Relaxed structures: Pnma SnS(100) on Pnma GeSe(100)

1 cell of SnS(100) on 1 of GeSe(100), with [010] along [010]; the film is strained by +3.3% and −4.5% in the plane and +0.6% along its normal. The learned potential PET-MAD placed the film on the substrate, for up to three pairs of terminations. DFT then relaxed up to 6 Å on each side of the interface, with the rest of the substrate held and the rest of the film rigid, and the same atoms of each slab alone.

The interface (10 Ge, 8 S, 10 Se and 8 Sn atoms), relaxed in r2SCAN+rVV10:
36
Lattice="3.7854 0 0 0 4.5711 0 0 0 60.48" pbc="T T F"
Ge 2.833 2.819 6.595
Se 0.943 4.536 6.807
Se 2.837 2.262 9.068
Ge 0.944 0.552 9.284
Ge 2.839 4.04 12.111
Se 0.946 2.337 12.379
Se 2.839 0.052 14.607
Ge 0.946 1.754 14.875
Ge 2.839 2.817 17.563
Se 0.946 4.519 17.831
Se 2.839 2.234 20.06
Ge 0.946 0.531 20.327
Ge 2.839 4.04 23.016
Se 0.946 2.337 23.283
Se 2.839 0.052 25.512
Ge 0.946 1.754 25.78
Ge 2.883 2.843 28.566
Se 0.989 4.547 28.813
Se 2.886 2.265 31.065
Ge 0.993 0.556 31.315
Sn 2.899 4.021 34.06
S 1.006 2.263 34.422
S 2.901 4.548 36.647
Sn 1.009 1.742 37.013
Sn 2.904 2.996 39.681
S 1.009 0.182 40.036
S 2.9 2.467 42.284
Sn 1.008 0.709 42.637
Sn 2.898 4.09 45.297
S 1.007 2.336 45.656
S 2.902 0.052 47.895
Sn 1.01 1.807 48.254
Sn 2.898 2.983 50.942
S 1.002 0.178 51.302
S 2.897 2.455 53.496
Sn 1.004 0.688 53.873

The slab of Pnma GeSe(100) alone (10 Ge and 10 Se atoms), relaxed in r2SCAN+rVV10:
20
Lattice="3.7854 0 0 0 4.5711 0 0 0 38.4" pbc="T T F"
Ge 2.833 2.819 6.851
Se 0.943 4.536 7.063
Se 2.837 2.262 9.324
Ge 0.944 0.552 9.539
Ge 2.839 4.04 12.367
Se 0.946 2.337 12.635
Se 2.839 0.052 14.863
Ge 0.946 1.754 15.131
Ge 2.839 2.817 17.819
Se 0.946 4.519 18.087
Se 2.839 2.234 20.315
Ge 0.946 0.531 20.583
Ge 2.839 4.04 23.271
Se 0.946 2.337 23.539
Se 2.839 0.052 25.768
Ge 0.946 1.754 26.035
Ge 2.865 2.816 28.836
Se 0.972 4.537 29.051
Se 2.866 2.243 31.319
Ge 0.974 0.526 31.518

The strained slab of Pnma SnS(100) alone (8 S and 8 Sn atoms), relaxed in r2SCAN+rVV10:
16
Lattice="3.7854 0 0 0 4.5711 0 0 0 33.6" pbc="T T F"
Sn 2.908 4.08 6.9
S 1.016 2.318 7.275
S 2.91 0.021 9.459
Sn 1.017 1.79 9.837
Sn 2.914 2.977 12.519
S 1.018 0.163 12.873
S 2.909 2.448 15.121
Sn 1.017 0.69 15.474
Sn 2.907 4.071 18.135
S 1.017 2.316 18.493
S 2.912 0.032 20.733
Sn 1.019 1.788 21.092
Sn 2.907 2.964 23.779
S 1.012 0.159 24.139
S 2.906 2.435 26.334
Sn 1.013 0.668 26.71
